Relaxed crystal structures

MnCr5N3 (Cm), relaxed in r2SCAN:
{"group": "Cm", "cell": {"a": 4.91, "b": 8.444, "c": 4.544, "beta": 89.98}, "sites": [["Mn", "2a", 0.333, 0, 0.25], ["Cr", "4b", 0.8286, 0.1664, 0.2405], ["Cr", "2a", 0.6753, 0, 0.7362], ["Cr", "4b", 0.1764, 0.1681, 0.7641], ["N", "2a", -0.0077, 0, -0.0089], ["N", "4b", 0.0024, 0.3303, 0.5018]]}

MnCr5N3 (Cm), no spin, relaxed in r2SCAN:
{"group": "Cm", "cell": {"a": 4.714, "b": 8.188, "c": 4.378, "beta": 90.15}, "sites": [["Mn", "2a", 0.333, 0, 0.25], ["Cr", "4b", 0.8484, 0.1635, 0.2473], ["Cr", "2a", 0.6861, 0, 0.7356], ["Cr", "4b", 0.1772, 0.1644, 0.7466], ["N", "2a", 0.0129, 0, -0.0047], ["N", "4b", 0.0097, 0.3335, 0.4927]]}

MnTiNbN2 (P4/nmm), relaxed in r2SCAN:
{"group": "P4/nmm", "origin": 2, "cell": {"a": 3.06, "c": 11.512}, "sites": [["Mn", "2c", 0.25, 0.25, 0.0594], ["N", "2c", 0.25, 0.25, 0.2272], ["Ti", "2c", 0.25, 0.25, 0.4118], ["N", "2c", 0.25, 0.25, 0.5937], ["Nb", "2c", 0.25, 0.25, 0.7872]]}

MnTi3N3 (P4/nmm), relaxed in r2SCAN:
{"group": "P4/nmm", "origin": 2, "cell": {"a": 2.997, "c": 15.668}, "sites": [["Mn", "2c", 0.25, 0.25, 0.0431], ["N", "2c", 0.25, 0.25, 0.1651], ["Ti", "2c", 0.25, 0.25, 0.2975], ["N", "2c", 0.25, 0.25, 0.4315], ["Ti", "2c", 0.25, 0.25, 0.5656], ["N", "2c", 0.25, 0.25, 0.7032], ["Ti", "2c", 0.25, 0.25, 0.838]]}

MnHf3N3 (P4/nmm), relaxed in r2SCAN:
{"group": "P4/nmm", "origin": 2, "cell": {"a": 3.191, "c": 16.442}, "sites": [["Mn", "2c", 0.25, 0.25, 0.0398], ["N", "2c", 0.25, 0.25, 0.1608], ["Hf", "2c", 0.25, 0.25, 0.2932], ["N", "2c", 0.25, 0.25, 0.4283], ["Hf", "2c", 0.25, 0.25, 0.5657], ["N", "2c", 0.25, 0.25, 0.7084], ["Hf", "2c", 0.25, 0.25, 0.8502]]}

Mn3Ti5N5 (P4/mmm), relaxed in r2SCAN:
{"group": "P4/mmm", "cell": {"a": 3.004, "c": 15.094}, "sites": [["Mn", "1a", 0, 0, 0], ["Mn", "2h", 0.5, 0.5, 0.0955], ["N", "2h", 0.5, 0.5, 0.2215], ["Ti", "2g", 0, 0, 0.2222], ["Ti", "2h", 0.5, 0.5, 0.3599], ["N", "2g", 0, 0, 0.3597], ["N", "1d", 0.5, 0.5, 0.5], ["Ti", "1b", 0, 0, 0.5]]}

MnHfTi3N4 (P4/nmm), relaxed in r2SCAN:
{"group": "P4/nmm", "origin": 2, "cell": {"a": 3.059, "c": 20.181}, "sites": [["Mn", "2c", 0.25, 0.25, 0.0319], ["N", "2c", 0.25, 0.25, 0.1348], ["Ti", "2c", 0.25, 0.25, 0.2428], ["N", "2c", 0.25, 0.25, 0.3442], ["Ti", "2c", 0.25, 0.25, 0.4475], ["N", "2c", 0.25, 0.25, 0.5516], ["Ti", "2c", 0.25, 0.25, 0.6554], ["N", "2c", 0.25, 0.25, 0.7613], ["Hf", "2c", 0.25, 0.25, 0.8715]]}

MnHfTi4N5 (P4/nmm), relaxed in PBEsol:
{"group": "P4/nmm", "origin": 2, "cell": {"a": 3.006, "c": 24.048}, "sites": [["Mn", "2c", 0.25, 0.25, 0.0246], ["N", "2c", 0.25, 0.25, 0.1075], ["Ti", "2c", 0.25, 0.25, 0.1974], ["N", "2c", 0.25, 0.25, 0.2824], ["Ti", "2c", 0.25, 0.25, 0.3691], ["N", "2c", 0.25, 0.25, 0.4561], ["Ti", "2c", 0.25, 0.25, 0.543], ["N", "2c", 0.25, 0.25, 0.6304], ["Ti", "2c", 0.25, 0.25, 0.7173], ["N", "2c", 0.25, 0.25, 0.806], ["Hf", "2c", 0.25, 0.25, 0.8997]]}

MnHfTi4N5 (P4/nmm), relaxed in r2SCAN:
{"group": "P4/nmm", "origin": 2, "cell": {"a": 3.047, "c": 24.429}, "sites": [["Mn", "2c", 0.25, 0.25, 0.0265], ["N", "2c", 0.25, 0.25, 0.1116], ["Ti", "2c", 0.25, 0.25, 0.201], ["N", "2c", 0.25, 0.25, 0.2851], ["Ti", "2c", 0.25, 0.25, 0.3707], ["N", "2c", 0.25, 0.25, 0.4569], ["Ti", "2c", 0.25, 0.25, 0.5428], ["N", "2c", 0.25, 0.25, 0.6288], ["Ti", "2c", 0.25, 0.25, 0.7147], ["N", "2c", 0.25, 0.25, 0.8022], ["Hf", "2c", 0.25, 0.25, 0.8934]]}
